Relaxed structures from a DFT study of CH2CHCH2 adsorbed on Si-terminated CoSi2(111)

They can include metastable forms and reference structures, such as a clean host or a free molecule. Learned potentials proposed many of the starting structures, and made any amorphous part.

A slab (C3Co36H5Si72), relaxed in rev-vdW-DF2 with the first 54 atoms held:
116
Lattice="11.3475 0 0 -5.6737 9.8272 0 0 0 27.5" pbc="T T F"
Si 0 2.184 6
Si 3.783 2.184 6
Si 7.565 2.184 6
Si -1.891 5.46 6
Si 1.891 5.46 6
Si 5.674 5.46 6
Si -3.782 8.735 6
Si 0 8.735 6
Si 3.783 8.735 6
Co 1.891 1.092 6.772
Co 5.674 1.092 6.772
Co 9.456 1.092 6.772
Co 0 4.368 6.772
Co 3.783 4.368 6.772
Co 7.565 4.368 6.772
Co -1.891 7.643 6.772
Co 1.891 7.643 6.772
Co 5.674 7.643 6.772
Si 0 0 7.544
Si 3.783 0 7.544
Si 7.565 0 7.544
Si -1.891 3.276 7.544
Si 1.891 3.276 7.544
Si 5.674 3.276 7.544
Si -3.783 6.552 7.544
Si 0 6.552 7.544
Si 3.783 6.552 7.544
Si 1.891 1.092 9.088
Si 5.674 1.092 9.088
Si 9.456 1.092 9.088
Si 0 4.368 9.088
Si 3.783 4.368 9.088
Si 7.565 4.368 9.088
Si -1.891 7.643 9.088
Si 1.891 7.643 9.088
Si 5.674 7.643 9.088
Co 0 0 9.861
Co 3.783 0 9.861
Co 7.565 0 9.861
Co -1.891 3.276 9.861
Co 1.891 3.276 9.861
Co 5.674 3.276 9.861
Co -3.783 6.552 9.861
Co 0 6.552 9.861
Co 3.783 6.552 9.861
Si 0 2.184 10.633
Si 3.783 2.184 10.633
Si 7.565 2.184 10.633
Si -1.891 5.46 10.633
Si 1.891 5.46 10.633
Si 5.674 5.46 10.633
Si -3.782 8.735 10.633
Si 0 8.735 10.633
Si 3.783 8.735 10.633
Si -1.872 3.26 12.182
Si 1.917 3.262 12.184
Si 5.696 3.291 12.196
Si -3.767 6.54 12.176
Si 0.02 6.541 12.183
Si 3.81 6.538 12.19
Si -5.646 9.806 12.188
Si -1.889 9.801 12.196
Si 1.935 9.802 12.191
Co 0.022 2.172 12.925
Co 3.807 2.172 12.93
Co 7.583 2.165 12.915
Co -1.874 5.445 12.929
Co 1.908 5.447 12.929
Co 0.029 8.727 12.926
Co 5.692 5.485 12.996
Co -3.788 8.704 12.998
Co 3.827 8.707 12.961
Si 1.906 1.083 13.694
Si 5.691 1.085 13.695
Si 9.474 1.083 13.69
Si 0.015 4.358 13.69
Si 3.797 4.358 13.706
Si 7.582 4.356 13.68
Si -1.869 7.628 13.672
Si 1.911 7.632 13.704
Si 5.686 7.637 13.832
Si 0.012 2.217 15.221
Si 3.789 2.17 15.243
Si 7.578 2.168 15.22
Si -1.855 5.44 15.233
Si 1.885 5.444 15.225
Si 0.032 8.738 15.231
Si 5.699 5.5 15.332
Si -3.793 8.693 15.333
Si 3.808 8.728 15.266
Co -1.85 7.644 15.945
Co 1.885 1.082 15.988
Co 5.688 1.087 16.002
Co 9.472 1.09 15.986
Co 7.583 4.347 15.955
Co 0.015 4.371 16.007
Co 3.793 4.35 16.003
Co 1.911 7.658 16.014
Co 5.653 7.649 16.357
Si 3.796 0.007 16.646
Si -0.009 0.076 16.641
Si 3.676 6.477 16.642
Si 7.572 0.022 16.681
Si -1.885 3.267 16.663
Si 1.898 3.265 16.681
Si 5.691 3.264 16.65
Si -3.652 6.473 16.733
Si 0.021 6.559 16.664
C 5.547 8.492 18.333
C 5.971 7.109 18.37
C 7.395 6.715 18.607
H 4.516 8.691 18.645
H 5.225 6.366 18.675
H -5.07 9.183 18.788
H -3.329 7.523 19.011
H 7.517 5.795 19.189

A slab (C3Co36H5Si72), relaxed in rev-vdW-DF2 with the first 54 atoms held:
116
Lattice="11.3475 0 0 -5.6737 9.8272 0 0 0 27.5" pbc="T T F"
Si 0 2.184 6
Si 3.783 2.184 6
Si 7.565 2.184 6
Si -1.891 5.46 6
Si 1.891 5.46 6
Si 5.674 5.46 6
Si -3.782 8.735 6
Si 0 8.735 6
Si 3.783 8.735 6
Co 1.891 1.092 6.772
Co 5.674 1.092 6.772
Co 9.456 1.092 6.772
Co 0 4.368 6.772
Co 3.783 4.368 6.772
Co 7.565 4.368 6.772
Co -1.891 7.643 6.772
Co 1.891 7.643 6.772
Co 5.674 7.643 6.772
Si 0 0 7.544
Si 3.783 0 7.544
Si 7.565 0 7.544
Si -1.891 3.276 7.544
Si 1.891 3.276 7.544
Si 5.674 3.276 7.544
Si -3.783 6.552 7.544
Si 0 6.552 7.544
Si 3.783 6.552 7.544
Si 1.891 1.092 9.088
Si 5.674 1.092 9.088
Si 9.456 1.092 9.088
Si 0 4.368 9.088
Si 3.783 4.368 9.088
Si 7.565 4.368 9.088
Si -1.891 7.643 9.088
Si 1.891 7.643 9.088
Si 5.674 7.643 9.088
Co 0 0 9.861
Co 3.783 0 9.861
Co 7.565 0 9.861
Co -1.891 3.276 9.861
Co 1.891 3.276 9.861
Co 5.674 3.276 9.861
Co -3.783 6.552 9.861
Co 0 6.552 9.861
Co 3.783 6.552 9.861
Si 0 2.184 10.633
Si 3.783 2.184 10.633
Si 7.565 2.184 10.633
Si -1.891 5.46 10.633
Si 1.891 5.46 10.633
Si 5.674 5.46 10.633
Si -3.782 8.735 10.633
Si 0 8.735 10.633
Si 3.783 8.735 10.633
Si -1.861 3.273 12.195
Si 1.921 3.261 12.189
Si 5.704 3.26 12.188
Si -3.747 6.539 12.178
Si 0.021 6.539 12.177
Si 3.813 6.535 12.189
Si -5.635 9.805 12.19
Si -1.861 9.805 12.194
Si 1.914 9.804 12.19
Co 0.03 2.165 12.93
Co 3.809 2.172 12.941
Co 7.589 2.164 12.93
Co 1.918 5.446 12.942
Co 5.7 5.444 12.946
Co 3.811 8.722 12.924
Co -1.866 5.455 12.982
Co -3.753 8.72 12.956
Co 0.025 8.72 12.953
Si 1.913 1.078 13.708
Si 5.695 1.079 13.709
Si 9.478 1.08 13.69
Si 0.022 4.357 13.683
Si 3.804 4.358 13.701
Si 7.587 4.356 13.685
Si -1.869 7.637 13.733
Si 1.911 7.63 13.688
Si 5.697 7.63 13.688
Si 0.021 2.166 15.238
Si 3.804 2.194 15.241
Si 7.586 2.165 15.238
Si 3.803 8.726 15.229
Si 1.923 5.447 15.259
Si 5.685 5.447 15.263
Si -1.871 5.518 15.328
Si -3.756 8.71 15.284
Si 0.014 8.708 15.279
Co 1.903 1.087 16.017
Co 5.7 1.085 16.019
Co 9.475 1.077 15.993
Co 7.582 4.348 15.965
Co 0.02 4.35 15.962
Co 3.801 4.358 16.014
Co 1.914 7.638 15.977
Co 5.688 7.638 15.977
Co -1.873 7.71 16.11
Si 3.796 0.075 16.632
Si -1.877 3.257 16.619
Si 1.894 3.272 16.666
Si 5.695 3.271 16.667
Si 0.06 6.517 16.742
Si 7.533 6.517 16.745
Si 3.796 6.561 16.657
Si 1.919 9.82 16.662
Si 5.673 9.822 16.665
C -1.887 7.505 18.247
C -3.195 6.779 18.542
C -0.577 6.782 18.537
H -1.888 8.501 18.713
H -3.061 5.823 19.069
H -0.709 5.826 19.065
H -3.908 7.405 19.099
H 0.133 7.41 19.095

A slab (C3Co36H5Si72), relaxed in rev-vdW-DF2 with the first 54 atoms held:
116
Lattice="11.3475 0 0 -5.6737 9.8272 0 0 0 27.5" pbc="T T F"
Si 0 2.184 6
Si 3.783 2.184 6
Si 7.565 2.184 6
Si -1.891 5.46 6
Si 1.891 5.46 6
Si 5.674 5.46 6
Si -3.782 8.735 6
Si 0 8.735 6
Si 3.783 8.735 6
Co 1.891 1.092 6.772
Co 5.674 1.092 6.772
Co 9.456 1.092 6.772
Co 0 4.368 6.772
Co 3.783 4.368 6.772
Co 7.565 4.368 6.772
Co -1.891 7.643 6.772
Co 1.891 7.643 6.772
Co 5.674 7.643 6.772
Si 0 0 7.544
Si 3.783 0 7.544
Si 7.565 0 7.544
Si -1.891 3.276 7.544
Si 1.891 3.276 7.544
Si 5.674 3.276 7.544
Si -3.783 6.552 7.544
Si 0 6.552 7.544
Si 3.783 6.552 7.544
Si 1.891 1.092 9.088
Si 5.674 1.092 9.088
Si 9.456 1.092 9.088
Si 0 4.368 9.088
Si 3.783 4.368 9.088
Si 7.565 4.368 9.088
Si -1.891 7.643 9.088
Si 1.891 7.643 9.088
Si 5.674 7.643 9.088
Co 0 0 9.861
Co 3.783 0 9.861
Co 7.565 0 9.861
Co -1.891 3.276 9.861
Co 1.891 3.276 9.861
Co 5.674 3.276 9.861
Co -3.783 6.552 9.861
Co 0 6.552 9.861
Co 3.783 6.552 9.861
Si 0 2.184 10.633
Si 3.783 2.184 10.633
Si 7.565 2.184 10.633
Si -1.891 5.46 10.633
Si 1.891 5.46 10.633
Si 5.674 5.46 10.633
Si -3.782 8.735 10.633
Si 0 8.735 10.633
Si 3.783 8.735 10.633
Si -1.862 3.257 12.192
Si 1.924 3.261 12.192
Si 5.71 3.258 12.187
Si -3.751 6.532 12.193
Si 0.032 6.534 12.193
Si 3.814 6.534 12.193
Si -5.644 9.81 12.178
Si -1.857 9.81 12.192
Si 1.925 9.807 12.193
Co 0.026 2.173 12.942
Co 3.822 2.175 12.926
Co 7.587 2.167 12.933
Co -1.862 5.442 12.943
Co 1.919 5.447 12.948
Co 5.702 5.436 12.931
Co -3.752 8.717 12.95
Co 0.031 8.719 12.947
Co 3.812 8.717 12.952
Si 1.917 1.082 13.665
Si 5.696 1.078 13.716
Si 9.478 1.079 13.69
Si 0.023 4.354 13.714
Si 3.806 4.355 13.71
Si 7.588 4.352 13.709
Si -1.867 7.629 13.703
Si 1.915 7.632 13.717
Si 5.698 7.626 13.686
Si 3.821 2.178 15.237
Si 7.572 2.17 15.246
Si 5.699 5.43 15.241
Si 0.017 2.162 15.273
Si -1.869 5.439 15.259
Si 1.918 5.445 15.265
Si -3.766 8.729 15.288
Si 0.025 8.724 15.266
Si 3.818 8.728 15.287
Co 1.927 1.098 15.928
Co 5.687 1.079 16.029
Co 9.463 1.087 15.971
Co 7.582 4.346 16.015
Co 0.021 4.354 16.021
Co 3.81 4.353 16.018
Co -1.865 7.627 16.001
Co 1.915 7.631 16.023
Co 5.698 7.612 15.965
Si 7.581 -0.001 16.678
Si -1.881 3.26 16.676
Si 1.916 3.259 16.66
Si 5.689 3.265 16.707
Si -3.769 6.533 16.656
Si 0.015 6.54 16.682
Si 3.809 6.537 16.671
Si -1.899 9.824 16.683
Si -5.646 9.824 16.752
C 0.095 0.021 18.704
H 0.141 1.088 18.978
H 4.8 9.434 19.025
C -4.431 9.074 19.228
H -4.57 7.989 19.286
H 2.616 0.847 19.532
C -3.237 9.596 19.562
H -2.426 8.967 19.932

A slab (C3Co36H5Si72), relaxed in rev-vdW-DF2 with the first 54 atoms held:
116
Lattice="11.3475 0 0 -5.6737 9.8272 0 0 0 27.5" pbc="T T F"
Si 0 2.184 6
Si 3.783 2.184 6
Si 7.565 2.184 6
Si -1.891 5.46 6
Si 1.891 5.46 6
Si 5.674 5.46 6
Si -3.782 8.735 6
Si 0 8.735 6
Si 3.783 8.735 6
Co 1.891 1.092 6.772
Co 5.674 1.092 6.772
Co 9.456 1.092 6.772
Co 0 4.368 6.772
Co 3.783 4.368 6.772
Co 7.565 4.368 6.772
Co -1.891 7.643 6.772
Co 1.891 7.643 6.772
Co 5.674 7.643 6.772
Si 0 0 7.544
Si 3.783 0 7.544
Si 7.565 0 7.544
Si -1.891 3.276 7.544
Si 1.891 3.276 7.544
Si 5.674 3.276 7.544
Si -3.783 6.552 7.544
Si 0 6.552 7.544
Si 3.783 6.552 7.544
Si 1.891 1.092 9.088
Si 5.674 1.092 9.088
Si 9.456 1.092 9.088
Si 0 4.368 9.088
Si 3.783 4.368 9.088
Si 7.565 4.368 9.088
Si -1.891 7.643 9.088
Si 1.891 7.643 9.088
Si 5.674 7.643 9.088
Co 0 0 9.861
Co 3.783 0 9.861
Co 7.565 0 9.861
Co -1.891 3.276 9.861
Co 1.891 3.276 9.861
Co 5.674 3.276 9.861
Co -3.783 6.552 9.861
Co 0 6.552 9.861
Co 3.783 6.552 9.861
Si 0 2.184 10.633
Si 3.783 2.184 10.633
Si 7.565 2.184 10.633
Si -1.891 5.46 10.633
Si 1.891 5.46 10.633
Si 5.674 5.46 10.633
Si -3.782 8.735 10.633
Si 0 8.735 10.633
Si 3.783 8.735 10.633
Si -1.859 3.25 12.179
Si 1.917 3.257 12.195
Si 5.697 3.252 12.188
Si -3.757 6.541 12.177
Si 0.034 6.535 12.191
Si 3.808 6.546 12.19
Si -5.642 9.81 12.196
Si -1.862 9.807 12.194
Si 1.931 9.796 12.191
Co 7.592 2.144 12.93
Co -1.86 5.446 12.944
Co 1.922 5.447 12.937
Co 5.684 5.453 12.927
Co 0.034 8.721 12.937
Co 3.818 8.723 12.949
Co 0.025 2.166 12.956
Co 3.803 2.164 12.951
Co -3.757 8.72 12.955
Si 7.583 4.352 13.596
Si 1.91 1.077 13.72
Si 5.694 1.075 13.711
Si 9.481 1.081 13.729
Si 0.024 4.356 13.687
Si 3.802 4.357 13.709
Si -1.867 7.631 13.687
Si 1.92 7.634 13.715
Si 5.701 7.63 13.727
Si 7.595 2.139 15.249
Si 1.923 5.457 15.249
Si 5.675 5.467 15.248
Si 0.038 8.723 15.25
Si 0.021 2.171 15.285
Si 3.803 2.168 15.269
Si -1.88 5.439 15.281
Si -3.759 8.72 15.284
Si 3.827 8.734 15.266
Co 7.541 4.328 15.819
Co 1.913 1.08 16.028
Co 5.698 1.069 16.023
Co 9.483 1.099 16.046
Co 0.025 4.36 15.973
Co 3.798 4.364 16.018
Co -1.864 7.635 15.972
Co 1.934 7.643 16.02
Co 5.717 7.625 16.044
Si 5.691 3.267 16.62
Si 0.03 6.551 16.635
Si 1.902 3.282 16.674
Si 9.418 3.33 16.741
Si 3.806 6.546 16.704
Si 7.612 6.463 16.743
Si -5.661 9.815 16.708
Si -1.868 9.806 16.676
Si 1.915 9.821 16.704
C 9.096 3.77 18.777
C 7.826 5.961 18.768
C -2.343 5.179 18.934
H 8.179 3.194 18.959
H 6.871 5.452 18.954
H -1.4 5.726 19.044
H -1.355 3.31 19.213
H -3.474 6.965 19.21
